Relaxed structures from a DFT study of Cu at the Σ5 (001) twist grain boundary in fcc Rh

They can include metastable forms and reference structures, such as a clean host or a free molecule. Learned potentials proposed many of the starting structures, and made any amorphous part.

A periodic cell (CuRh149), relaxed in r2SCAN with the first 20 atoms held:
150
Lattice="6.0093 6.0093 0 -6.0093 6.0093 0 -1.7949 2.9904 29.013" pbc="T T T"
Rh 1.199 3.612 0.053
Rh 1.199 9.621 0.053
Rh -1.803 6.61 1.849
Rh 4.206 6.611 1.849
Rh 0.623 1.818 2.097
Rh -0.586 4.186 2.097
Rh -4.228 5.393 2.096
Rh 1.781 5.392 2.096
Rh 0.623 7.827 2.097
Rh -3.02 9.035 2.098
Rh 2.989 9.035 2.098
Rh -0.586 10.195 2.097
Rh -1.814 4.178 28.816
Rh -4.18 5.386 28.814
Rh -3.021 7.82 28.818
Rh 2.988 7.82 28.818
Rh -5.389 9.029 28.817
Rh 0.62 9.029 28.817
Rh -1.814 10.187 28.816
Rh -4.18 11.394 28.814
Rh -1.205 2.393 3.916
Rh -2.399 4.823 3.917
Rh 3.61 4.823 3.917
Rh -0.011 6.013 3.918
Rh -3.594 7.208 3.917
Rh 2.415 7.208 3.918
Rh -1.204 8.402 3.915
Rh -0.011 12.023 3.918
Rh 1.204 3.607 3.955
Rh 1.205 9.617 3.955
Rh 0.603 1.799 5.831
Rh -0.606 4.212 5.83
Rh -4.202 5.419 5.836
Rh 1.808 5.419 5.835
Rh -1.8 6.612 5.831
Rh 4.21 6.613 5.832
Rh 0.603 7.808 5.83
Rh -2.994 9.015 5.829
Rh 3.015 9.015 5.83
Rh -0.606 10.221 5.829
Rh -1.191 2.41 7.73
Rh 1.201 3.611 7.736
Rh -2.407 4.807 7.732
Rh 0.004 6.013 7.732
Rh -3.595 7.222 7.733
Rh 2.413 7.222 7.733
Rh -1.191 8.417 7.728
Rh 1.199 9.62 7.736
Rh -2.406 10.816 7.731
Rh 0.004 12.024 7.734
Rh -0.594 4.223 9.635
Rh -4.203 5.413 9.637
Rh 1.807 5.417 9.635
Rh -1.8 6.61 9.629
Rh 4.209 6.611 9.628
Rh -5.393 7.817 9.636
Rh 0.613 7.816 9.635
Rh -3.004 9.022 9.637
Rh 3 9.023 9.634
Rh -0.596 10.23 9.635
Rh -1.199 2.413 11.506
Rh 1.213 3.625 11.546
Rh -2.406 4.821 11.543
Rh -3.601 7.202 11.548
Rh -1.195 8.421 11.512
Rh -2.41 10.831 11.546
Rh 0.015 12.026 11.546
Rh 0.025 6.023 11.558
Rh 2.401 7.205 11.553
Rh 1.21 9.633 11.553
Rh -0.61 4.2 13.358
Rh -1.77 6.631 13.371
Rh 4.225 6.638 13.364
Rh -5.42 7.845 13.367
Rh 0.591 7.86 13.396
Rh -2.981 8.997 13.359
Rh 3.032 9.001 13.358
Rh -0.625 10.211 13.367
Rh -4.206 5.416 13.598
Rh 1.801 5.429 13.617
Rh -1.206 2.395 15.414
Rh -1.201 8.382 15.421
Rh 2.353 9.6 15.638
Rh -2.412 11.976 15.644
Rh 0.024 4.822 15.654
Rh -2.425 5.962 15.652
Rh -4.789 7.176 15.655
Cu 1.246 7.157 15.655
Rh -3.63 9.616 15.65
Rh 0.014 10.816 15.665
Rh -1.81 4.172 17.458
Rh -4.206 5.387 17.508
Rh 1.801 5.402 17.506
Rh -0.607 6.608 17.464
Rh -2.99 7.801 17.467
Rh 3.015 7.793 17.472
Rh -5.427 9 17.467
Rh 0.586 8.978 17.467
Rh -1.804 10.183 17.465
Rh -0.609 12.616 17.468
Rh -1.199 2.392 19.381
Rh -0.012 4.794 19.376
Rh -2.403 5.993 19.383
Rh -4.811 7.205 19.382
Rh 1.197 7.202 19.378
Rh -1.202 8.396 19.382
Rh -3.603 9.594 19.377
Rh 2.403 9.586 19.378
Rh -0.013 10.798 19.377
Rh -2.4 12.008 19.379
Rh -1.808 4.192 21.282
Rh -4.199 5.397 21.277
Rh 1.8 5.393 21.281
Rh -0.598 6.597 21.283
Rh -3.008 7.8 21.276
Rh 3.005 7.791 21.278
Rh -5.417 9.002 21.274
Rh 0.6 9.006 21.278
Rh -1.809 10.203 21.281
Rh -0.592 12.599 21.279
Rh 0.005 4.794 23.183
Rh -2.402 5.992 23.184
Rh -4.808 7.205 23.182
Rh 1.202 7.205 23.182
Rh -7.218 8.399 23.18
Rh -1.208 8.401 23.177
Rh -3.606 9.602 23.18
Rh 2.405 9.602 23.18
Rh 0.008 10.804 23.183
Rh -2.401 12 23.181
Rh -1.792 4.197 25.084
Rh -4.207 5.406 25.082
Rh -0.601 6.601 25.079
Rh -3.002 7.794 25.08
Rh 3.009 7.793 25.079
Rh -5.415 9 25.082
Rh 0.596 9.001 25.081
Rh -1.793 10.206 25.085
Rh -4.208 11.414 25.081
Rh -0.6 12.608 25.08
Rh 0 4.812 26.997
Rh -2.388 6.004 26.995
Rh -4.818 7.198 26.997
Rh 1.192 7.198 26.997
Rh -7.205 8.391 26.997
Rh -1.195 8.39 26.998
Rh -3.602 9.606 26.958
Rh 2.406 9.605 26.959
Rh 0 10.821 26.996
Rh -2.389 12.014 26.996

A periodic cell (CuRh149), relaxed in r2SCAN with the first 20 atoms held:
150
Lattice="6.0093 6.0093 0 -6.0093 6.0093 0 -1.7949 2.9904 29.013" pbc="T T T"
Rh 1.199 3.612 0.053
Rh 1.199 9.621 0.053
Rh -1.803 6.61 1.849
Rh 4.206 6.611 1.849
Rh 0.623 1.818 2.097
Rh -0.586 4.186 2.097
Rh -4.228 5.393 2.096
Rh 1.781 5.392 2.096
Rh 0.623 7.827 2.097
Rh -3.02 9.035 2.098
Rh 2.989 9.035 2.098
Rh -0.586 10.195 2.097
Rh -1.814 4.178 28.816
Rh -4.18 5.386 28.814
Rh -3.021 7.82 28.818
Rh 2.988 7.82 28.818
Rh -5.389 9.029 28.817
Rh 0.62 9.029 28.817
Rh -1.814 10.187 28.816
Rh -4.18 11.394 28.814
Rh -1.207 2.392 3.915
Rh -2.402 4.822 3.918
Rh 3.608 4.822 3.917
Rh -0.014 6.013 3.917
Rh -3.596 7.207 3.917
Rh 2.413 7.206 3.917
Rh -1.207 8.401 3.915
Rh -0.013 12.022 3.917
Rh 1.202 3.607 3.956
Rh 1.202 9.616 3.955
Rh 0.597 1.796 5.83
Rh -0.61 4.209 5.83
Rh -4.206 5.417 5.833
Rh 1.803 5.417 5.833
Rh -1.804 6.61 5.83
Rh 4.205 6.611 5.83
Rh 0.598 7.806 5.83
Rh -2.999 9.012 5.829
Rh 3.011 9.013 5.829
Rh -0.611 10.219 5.829
Rh -1.198 2.405 7.729
Rh 1.194 3.607 7.734
Rh -2.412 4.804 7.73
Rh -0.002 6.01 7.732
Rh -3.603 7.218 7.732
Rh 2.407 7.22 7.731
Rh -1.198 8.415 7.728
Rh 1.194 9.618 7.735
Rh -2.413 10.814 7.731
Rh -0.003 12.019 7.73
Rh -0.599 4.214 9.636
Rh -4.21 5.411 9.632
Rh 1.799 5.411 9.631
Rh -1.807 6.604 9.627
Rh 4.197 6.608 9.631
Rh -5.406 7.808 9.636
Rh 0.606 7.814 9.632
Rh -3.016 9.017 9.632
Rh 2.996 9.023 9.637
Rh -0.604 10.227 9.632
Rh -1.207 2.406 11.509
Rh 1.204 3.617 11.547
Rh -2.415 4.817 11.546
Rh 0.009 6.012 11.547
Rh -3.61 7.199 11.547
Rh 2.394 7.203 11.544
Rh -1.207 8.415 11.508
Rh -2.418 10.822 11.547
Rh 0.006 12.017 11.546
Rh 1.2 9.631 11.55
Rh -0.619 4.193 13.363
Rh -1.786 6.632 13.369
Rh 4.215 6.63 13.363
Rh -5.429 7.832 13.366
Rh 0.579 7.837 13.368
Rh -2.989 8.996 13.365
Rh 3.019 9 13.363
Rh -0.627 10.2 13.37
Rh -4.21 5.41 13.601
Rh 1.799 5.409 13.599
Rh -1.201 2.397 15.415
Cu -1.201 8.407 15.393
Rh -2.408 5.973 15.643
Rh 1.232 7.198 15.64
Rh -3.634 9.613 15.642
Rh 0.01 10.838 15.645
Rh 0.017 4.827 15.658
Rh -4.78 7.187 15.656
Rh 2.379 9.623 15.658
Rh -2.416 11.983 15.656
Rh -1.8 4.188 17.472
Rh -4.205 5.4 17.507
Rh 1.805 5.4 17.504
Rh -0.599 6.625 17.461
Rh -2.982 7.807 17.462
Rh 3.017 7.805 17.471
Rh -5.417 9.005 17.472
Rh 0.583 9.003 17.462
Rh -1.801 10.185 17.461
Rh -0.6 12.622 17.471
Rh -1.199 2.396 19.388
Rh -0.004 4.799 19.381
Rh -2.392 6.006 19.381
Rh -4.808 7.208 19.383
Rh 1.2 7.212 19.382
Rh -1.199 8.405 19.381
Rh -3.6 9.598 19.381
Rh 2.409 9.601 19.381
Rh -0.009 10.806 19.381
Rh -2.397 12.014 19.381
Rh -1.81 4.197 21.278
Rh -4.204 5.402 21.284
Rh 1.805 5.402 21.284
Rh -0.594 6.602 21.283
Rh -3.003 7.8 21.279
Rh 3.009 7.795 21.278
Rh -5.409 9.015 21.278
Rh 0.604 9.011 21.279
Rh -1.805 10.21 21.279
Rh -0.589 12.614 21.283
Rh 0.007 4.8 23.184
Rh -2.401 5.996 23.183
Rh -4.805 7.211 23.185
Rh 1.204 7.209 23.183
Rh -7.215 8.405 23.179
Rh -1.205 8.405 23.178
Rh -3.603 9.608 23.18
Rh 2.406 9.605 23.182
Rh 0.009 10.81 23.183
Rh -2.399 12.006 23.185
Rh -1.791 4.2 25.083
Rh -4.206 5.409 25.084
Rh -0.6 6.603 25.08
Rh -3 7.799 25.08
Rh 3.01 7.798 25.082
Rh -5.414 9.004 25.083
Rh 0.596 9.003 25.082
Rh -1.79 10.21 25.082
Rh -4.206 11.418 25.084
Rh -0.599 12.613 25.081
Rh 0 4.814 26.997
Rh -2.388 6.007 26.996
Rh -4.817 7.2 26.997
Rh 1.192 7.2 26.997
Rh -7.204 8.392 26.999
Rh -1.195 8.393 26.998
Rh -3.601 9.607 26.959
Rh 2.408 9.607 26.959
Rh 0.001 10.823 26.998
Rh -2.388 12.015 26.996

A periodic cell (CuRh149), relaxed in r2SCAN with the first 20 atoms held:
150
Lattice="6.0093 6.0093 0 -6.0093 6.0093 0 -1.7949 2.9904 29.013" pbc="T T T"
Rh 1.199 3.612 0.053
Rh 1.199 9.621 0.053
Rh -1.803 6.61 1.849
Rh 4.206 6.611 1.849
Rh 0.623 1.818 2.097
Rh -0.586 4.186 2.097
Rh -4.228 5.393 2.096
Rh 1.781 5.392 2.096
Rh 0.623 7.827 2.097
Rh -3.02 9.035 2.098
Rh 2.989 9.035 2.098
Rh -0.586 10.195 2.097
Rh -1.814 4.178 28.816
Rh -4.18 5.386 28.814
Rh -3.021 7.82 28.818
Rh 2.988 7.82 28.818
Rh -5.389 9.029 28.817
Rh 0.62 9.029 28.817
Rh -1.814 10.187 28.816
Rh -4.18 11.394 28.814
Rh -1.205 2.393 3.915
Rh -2.399 4.822 3.918
Rh 3.609 4.823 3.918
Rh -0.012 6.014 3.915
Rh -3.592 7.208 3.918
Rh 2.416 7.208 3.917
Rh -1.204 8.404 3.917
Rh -0.011 12.023 3.916
Rh 1.204 3.606 3.957
Rh 1.205 9.617 3.956
Rh 0.602 1.798 5.831
Rh -0.606 4.211 5.83
Rh -4.199 5.42 5.834
Rh 1.807 5.42 5.836
Rh -1.799 6.612 5.832
Rh 4.208 6.612 5.83
Rh 0.603 7.808 5.829
Rh -2.994 9.015 5.831
Rh 3.014 9.015 5.831
Rh -0.605 10.222 5.83
Rh -1.195 2.401 7.734
Rh 1.198 3.611 7.736
Rh -2.399 4.804 7.736
Rh 0.003 6.014 7.73
Rh -3.594 7.221 7.733
Rh 2.406 7.225 7.736
Rh -1.19 8.42 7.729
Rh 1.202 9.627 7.74
Rh -2.407 10.818 7.732
Rh 0.004 12.023 7.728
Rh -0.594 4.223 9.637
Rh -4.207 5.413 9.634
Rh 1.809 5.416 9.634
Rh -1.803 6.612 9.63
Rh 4.213 6.615 9.625
Rh -5.391 7.818 9.635
Rh 0.611 7.815 9.637
Rh -3.007 9.025 9.638
Rh 2.999 9.023 9.634
Rh -0.599 10.231 9.637
Rh -1.192 2.407 11.504
Rh 1.226 3.625 11.547
Rh -2.408 4.822 11.542
Rh 0.02 6.016 11.547
Rh -3.599 7.205 11.539
Rh 2.405 7.2 11.544
Rh -1.208 8.422 11.505
Rh 1.204 9.639 11.549
Rh -2.408 10.829 11.546
Rh 0.023 12.031 11.554
Rh -0.611 4.2 13.349
Rh -1.774 6.625 13.367
Rh 4.24 6.639 13.36
Rh 0.588 7.842 13.364
Rh -5.404 7.869 13.377
Cu -2.958 8.974 13.355
Rh 3.03 9 13.354
Rh -0.627 10.198 13.362
Rh -4.208 5.416 13.597
Rh 1.825 5.411 13.591
Rh -1.206 2.394 15.414
Rh -1.22 8.403 15.394
Rh 0.01 4.821 15.648
Rh -2.425 5.977 15.649
Rh 1.224 7.177 15.649
Rh -3.651 9.615 15.616
Rh 2.376 9.616 15.646
Rh -2.418 11.972 15.641
Rh -4.789 7.174 15.65
Rh 0.013 10.815 15.658
Rh -1.805 4.179 17.465
Rh -4.211 5.394 17.506
Rh 1.8 5.389 17.499
Rh -0.608 6.609 17.465
Rh -2.995 7.804 17.458
Rh 3.018 7.797 17.463
Rh -5.421 8.995 17.462
Rh 0.586 8.992 17.468
Rh -1.811 10.179 17.454
Rh -0.609 12.614 17.467
Rh -1.2 2.389 19.379
Rh -0.011 4.792 19.378
Rh -2.399 5.997 19.381
Rh -4.812 7.204 19.381
Rh 1.199 7.199 19.378
Rh -1.204 8.397 19.38
Rh -3.605 9.592 19.378
Rh 2.403 9.589 19.378
Rh -0.013 10.799 19.378
Rh -2.398 12.006 19.379
Rh -1.809 4.193 21.277
Rh -4.209 5.395 21.28
Rh 1.802 5.394 21.282
Rh -0.595 6.597 21.283
Rh -3.005 7.792 21.278
Rh 3.004 7.792 21.278
Rh -5.41 9.006 21.278
Rh 0.599 9.004 21.278
Rh -1.808 10.202 21.279
Rh -0.596 12.607 21.283
Rh 0.006 4.795 23.183
Rh -2.403 5.992 23.182
Rh -4.808 7.205 23.183
Rh 1.202 7.205 23.183
Rh -7.217 8.401 23.178
Rh -1.208 8.4 23.178
Rh -3.605 9.602 23.18
Rh 2.404 9.601 23.179
Rh 0.006 10.804 23.183
Rh -2.402 12.001 23.183
Rh -1.793 4.197 25.081
Rh -4.207 5.406 25.082
Rh -0.601 6.6 25.08
Rh -3.001 7.795 25.08
Rh 3.008 7.795 25.08
Rh -5.415 9.001 25.082
Rh 0.595 9.001 25.082
Rh -1.792 10.206 25.082
Rh -4.207 11.415 25.082
Rh -0.601 12.609 25.08
Rh -0.001 4.812 26.997
Rh -2.389 6.004 26.996
Rh -4.818 7.198 26.997
Rh 1.192 7.198 26.997
Rh -7.205 8.391 26.998
Rh -1.196 8.391 26.998
Rh -3.603 9.606 26.959
Rh 2.407 9.606 26.958
Rh 0 10.822 26.997
Rh -2.389 12.014 26.995

A periodic cell (CuRh149), relaxed in r2SCAN with the first 20 atoms held:
150
Lattice="6.0093 6.0093 0 -6.0093 6.0093 0 -1.7949 2.9904 29.013" pbc="T T T"
Rh 1.199 3.612 0.053
Rh 1.199 9.621 0.053
Rh -1.803 6.61 1.849
Rh 4.206 6.611 1.849
Rh 0.623 1.818 2.097
Rh -0.586 4.186 2.097
Rh -4.228 5.393 2.096
Rh 1.781 5.392 2.096
Rh 0.623 7.827 2.097
Rh -3.02 9.035 2.098
Rh 2.989 9.035 2.098
Rh -0.586 10.195 2.097
Rh -1.814 4.178 28.816
Rh -4.18 5.386 28.814
Rh -3.021 7.82 28.818
Rh 2.988 7.82 28.818
Rh -5.389 9.029 28.817
Rh 0.62 9.029 28.817
Rh -1.814 10.187 28.816
Rh -4.18 11.394 28.814
Rh -1.207 2.389 3.916
Rh -2.402 4.82 3.915
Rh 3.608 4.821 3.915
Rh -0.014 6.011 3.918
Rh -3.596 7.207 3.918
Rh 2.412 7.205 3.917
Rh -1.207 8.399 3.915
Rh -0.012 12.02 3.918
Rh 1.2 3.606 3.956
Rh 1.202 9.614 3.956
Rh 0.597 1.793 5.831
Rh -0.612 4.207 5.831
Rh -4.205 5.413 5.836
Rh 1.801 5.413 5.834
Rh -1.805 6.608 5.83
Rh 4.203 6.606 5.831
Rh 0.597 7.803 5.831
Rh -2.999 9.01 5.83
Rh 3.009 9.009 5.829
Rh -0.61 10.216 5.829
Rh -1.201 2.398 7.729
Rh 1.19 3.604 7.735
Rh -2.413 4.799 7.73
Rh -0.011 6.01 7.736
Rh -3.602 7.214 7.734
Rh 2.403 7.207 7.737
Rh -1.197 8.417 7.734
Rh 1.201 9.609 7.738
Rh -2.415 10.809 7.727
Rh -0.003 12.013 7.733
Rh -0.602 4.207 9.636
Rh -4.213 5.406 9.635
Rh 1.802 5.408 9.634
Rh -1.812 6.597 9.632
Rh 4.203 6.598 9.632
Rh -5.407 7.804 9.637
Rh 0.606 7.807 9.633
Rh -3.022 9.011 9.635
Rh 2.995 9.015 9.637
Rh -0.608 10.214 9.63
Rh -1.198 2.397 11.506
Rh 1.195 3.614 11.542
Rh -2.422 4.806 11.547
Rh 0.006 6.001 11.543
Rh -3.63 7.194 11.545
Rh 2.402 7.188 11.546
Rh -1.214 8.411 11.504
Rh 1.201 9.628 11.546
Rh 0.005 12.011 11.547
Rh -2.424 10.81 11.553
Rh -1.794 6.621 13.35
Rh -0.631 4.196 13.367
Rh 4.23 6.632 13.362
Rh 0.577 7.83 13.357
Cu -5.453 7.856 13.357
Rh -3.007 8.963 13.374
Rh 3.019 8.988 13.361
Rh -0.635 10.192 13.36
Rh -4.226 5.405 13.59
Rh 1.805 5.4 13.598
Rh -1.176 2.396 15.395
Rh -1.189 8.406 15.414
Rh -2.404 5.976 15.646
Rh -4.755 7.193 15.614
Rh 1.238 7.191 15.643
Rh 0.025 10.845 15.644
Rh 0.032 4.82 15.651
Rh -3.616 9.633 15.653
Rh 2.389 9.63 15.652
Rh -2.406 12.002 15.656
Rh -1.787 4.189 17.465
Rh -4.194 5.41 17.499
Rh 1.816 5.405 17.506
Rh -0.59 6.619 17.465
Rh -2.982 7.812 17.461
Rh 3.029 7.816 17.467
Rh -5.409 9.003 17.459
Rh 0.598 9.01 17.464
Rh -1.786 10.202 17.468
Rh -0.584 12.638 17.453
Rh -1.189 2.401 19.381
Rh 0.004 4.803 19.381
Rh -2.384 6.009 19.378
Rh -4.799 7.215 19.38
Rh 1.212 7.218 19.379
Rh -1.192 8.409 19.379
Rh -3.592 9.603 19.38
Rh 2.416 9.608 19.376
Rh 0.003 10.813 19.379
Rh -2.382 12.02 19.378
Rh -1.799 4.204 21.278
Rh -4.197 5.407 21.282
Rh 1.814 5.406 21.28
Rh -0.585 6.607 21.281
Rh -2.994 7.802 21.279
Rh 3.015 7.804 21.278
Rh -5.399 9.016 21.278
Rh 0.61 9.016 21.278
Rh -1.798 10.212 21.278
Rh -0.586 12.617 21.283
Rh 0.015 4.803 23.182
Rh -2.394 5.999 23.184
Rh -4.799 7.213 23.183
Rh 1.21 7.214 23.182
Rh -7.209 8.409 23.178
Rh -1.199 8.408 23.178
Rh -3.597 9.61 23.18
Rh 2.412 9.611 23.18
Rh 0.013 10.812 23.182
Rh -2.394 12.009 23.183
Rh -1.787 4.203 25.082
Rh -4.202 5.411 25.082
Rh -0.595 6.605 25.079
Rh -2.995 7.8 25.08
Rh 3.014 7.8 25.08
Rh -5.409 9.006 25.082
Rh 0.6 9.006 25.082
Rh -1.787 10.213 25.082
Rh -4.201 11.421 25.082
Rh -0.595 12.615 25.08
Rh 0.002 4.815 26.997
Rh -2.385 6.008 26.996
Rh -4.814 7.201 26.996
Rh 1.195 7.201 26.996
Rh -7.202 8.394 26.998
Rh -1.193 8.394 26.997
Rh -3.6 9.608 26.959
Rh 2.409 9.609 26.959
Rh 0.003 10.824 26.997
Rh -2.386 12.017 26.996

A periodic cell (CuRh149), relaxed in r2SCAN with the first 20 atoms held:
150
Lattice="6.0093 6.0093 0 -6.0093 6.0093 0 -1.7949 2.9904 29.013" pbc="T T T"
Rh 1.199 3.612 0.053
Rh 1.199 9.621 0.053
Rh -1.803 6.61 1.849
Rh 4.206 6.611 1.849
Rh 0.623 1.818 2.097
Rh -0.586 4.186 2.097
Rh -4.228 5.393 2.096
Rh 1.781 5.392 2.096
Rh 0.623 7.827 2.097
Rh -3.02 9.035 2.098
Rh 2.989 9.035 2.098
Rh -0.586 10.195 2.097
Rh -1.814 4.178 28.816
Rh -4.18 5.386 28.814
Rh -3.021 7.82 28.818
Rh 2.988 7.82 28.818
Rh -5.389 9.029 28.817
Rh 0.62 9.029 28.817
Rh -1.814 10.187 28.816
Rh -4.18 11.394 28.814
Rh -1.204 2.389 3.915
Rh -2.4 4.818 3.919
Rh 3.611 4.82 3.918
Rh -0.013 6.011 3.918
Rh -3.593 7.205 3.915
Rh 2.416 7.205 3.915
Rh -1.204 8.4 3.915
Rh -0.011 12.02 3.918
Rh 1.204 3.607 3.956
Rh 1.204 9.614 3.956
Rh 0.603 1.792 5.83
Rh -0.606 4.206 5.831
Rh -4.201 5.412 5.833
Rh 1.808 5.415 5.836
Rh -1.8 6.608 5.831
Rh 4.21 6.607 5.83
Rh 0.601 7.802 5.831
Rh -2.995 9.011 5.828
Rh 3.014 9.009 5.831
Rh -0.606 10.216 5.831
Rh -1.19 2.4 7.73
Rh 1.201 3.604 7.735
Rh -2.408 4.798 7.731
Rh 0.003 6.008 7.733
Rh -3.596 7.214 7.729
Rh 2.414 7.215 7.731
Rh -1.2 8.413 7.734
Rh 1.196 9.605 7.74
Rh -2.404 10.817 7.734
Rh 0.01 12.013 7.737
Rh -0.593 4.21 9.637
Rh -4.205 5.411 9.634
Rh 1.806 5.405 9.634
Rh -1.799 6.595 9.629
Rh 4.206 6.602 9.632
Rh -5.395 7.811 9.637
Rh 0.615 7.806 9.637
Rh -3.002 9.01 9.63
Rh 3.005 9.015 9.636
Rh -0.596 10.223 9.633
Rh -1.196 2.409 11.505
Rh 1.21 3.614 11.548
Rh -2.407 4.805 11.539
Rh 0.016 5.99 11.546
Rh 2.406 7.191 11.546
Rh -1.202 8.404 11.504
Rh 1.214 9.624 11.545
Rh -2.414 10.819 11.544
Rh 0.022 12.019 11.547
Rh -3.597 7.188 11.554
Cu -0.644 4.166 13.358
Rh -1.754 6.611 13.376
Rh 4.23 6.626 13.363
Rh -5.429 7.84 13.361
Rh 0.591 7.827 13.351
Rh -2.98 8.982 13.356
Rh 3.019 8.986 13.363
Rh -0.617 10.195 13.356
Rh -4.199 5.41 13.598
Rh 1.805 5.388 13.592
Rh -1.197 2.418 15.393
Rh -1.198 8.412 15.413
Rh 0.014 4.842 15.622
Rh 1.231 7.194 15.642
Rh -3.637 9.625 15.642
Rh 2.384 9.632 15.648
Rh 0.014 10.838 15.65
Rh -2.424 5.985 15.653
Rh -4.796 7.193 15.652
Rh -2.421 11.991 15.653
Rh -1.798 4.19 17.458
Rh -4.207 5.407 17.505
Rh 1.798 5.406 17.499
Rh -0.605 6.619 17.46
Rh -2.996 7.815 17.468
Rh 3.016 7.815 17.465
Rh -5.43 9.014 17.456
Rh 0.589 9.008 17.467
Rh -1.804 10.197 17.464
Rh -0.607 12.63 17.467
Rh -1.203 2.401 19.38
Rh -0.01 4.802 19.378
Rh -2.396 6.009 19.38
Rh -4.812 7.217 19.38
Rh 1.199 7.215 19.38
Rh -1.201 8.407 19.379
Rh -3.605 9.604 19.38
Rh 2.404 9.605 19.381
Rh -0.013 10.813 19.378
Rh -2.401 12.017 19.377
Rh -1.808 4.203 21.278
Rh -4.207 5.407 21.28
Rh 1.801 5.405 21.282
Rh -0.595 6.606 21.283
Rh -3.004 7.802 21.278
Rh 3.005 7.802 21.279
Rh -5.41 9.014 21.279
Rh 0.6 9.016 21.277
Rh -1.809 10.212 21.278
Rh -0.596 12.615 21.282
Rh 0.006 4.803 23.183
Rh -2.402 5.999 23.183
Rh -4.807 7.212 23.183
Rh 1.202 7.213 23.183
Rh -7.217 8.408 23.178
Rh -1.206 8.408 23.178
Rh -3.605 9.609 23.18
Rh 2.404 9.61 23.179
Rh 0.006 10.812 23.182
Rh -2.403 12.008 23.183
Rh -1.792 4.202 25.082
Rh -4.207 5.41 25.082
Rh -0.601 6.605 25.08
Rh -3.001 7.799 25.081
Rh 3.008 7.799 25.081
Rh -5.415 9.006 25.082
Rh 0.595 9.006 25.082
Rh -1.792 10.211 25.082
Rh -4.207 11.42 25.082
Rh -0.6 12.614 25.08
Rh 0 4.815 26.997
Rh -2.388 6.007 26.995
Rh -4.817 7.201 26.997
Rh 1.192 7.201 26.997
Rh -7.205 8.393 26.998
Rh -1.195 8.393 26.997
Rh -3.602 9.608 26.958
Rh 2.407 9.608 26.959
Rh 0 10.824 26.997
Rh -2.388 12.016 26.995
